Relaxed point defects in MoGe2 (Pnma)

Each is one defect in a periodic cell, named by the atoms that it adds and removes. Nearby atoms may have rearranged, and its site needn't be the most stable one. Unless it was free, the lattice is the bulk crystal's, which may come from another functional.

Zn in place of one Ge atom (Ge31Mo16Zn), relaxed in r2SCAN:
48
Lattice="-6.3488 -6.9235 0 6.3488 -6.9235 0 6.3488 0 8.5751" pbc="T T T"
Ge -2.308 -6.058 0.34
Ge 4.03 -6.058 0.345
Ge -2.311 -9.525 0.35
Ge 4.038 -9.515 0.35
Ge -0.413 -7.789 1.121
Ge -0.413 -4.327 1.121
Ge -0.402 -11.278 1.156
Ge 5.946 -7.762 1.156
Mo 1.612 -12.982 1.417
Mo 1.585 -9.521 1.472
Mo 1.584 -6.058 1.475
Mo 1.585 -2.595 1.472
Mo -1.595 -9.517 2.821
Mo 4.754 -9.523 2.821
Mo -1.584 -6.058 2.813
Mo 4.713 -6.058 2.813
Ge 2.718 -11.285 3.175
Ge 2.756 -7.796 3.172
Ge 2.756 -4.32 3.172
Ge 2.718 -0.831 3.175
Ge 0.844 -9.522 3.943
Ge 0.849 -6.058 3.941
Zn 7.236 -6.058 3.913
Ge 0.844 -2.594 3.943
Ge 5.477 -11.256 4.636
Ge -0.872 -7.784 4.636
Ge 5.553 -7.726 4.621
Ge 5.553 -4.391 4.621
Ge 3.528 -12.982 5.405
Ge 3.605 -9.494 5.399
Ge 3.589 -6.058 5.403
Ge 3.605 -2.622 5.399
Mo 1.579 -7.784 5.757
Mo 7.944 -7.836 5.789
Mo 1.579 -4.333 5.757
Mo 7.944 -4.28 5.789
Mo 4.755 -11.253 7.103
Mo 4.768 -7.791 7.1
Mo 4.768 -4.325 7.1
Mo 4.755 -0.863 7.103
Ge 6.776 -6.058 7.414
Ge 6.761 -9.532 7.461
Ge 0.408 -6.058 7.465
Ge 6.761 -2.584 7.461
Ge 2.328 -7.794 8.217
Ge 8.667 -7.792 8.234
Ge 2.328 -4.323 8.217
Ge 8.667 -4.325 8.234
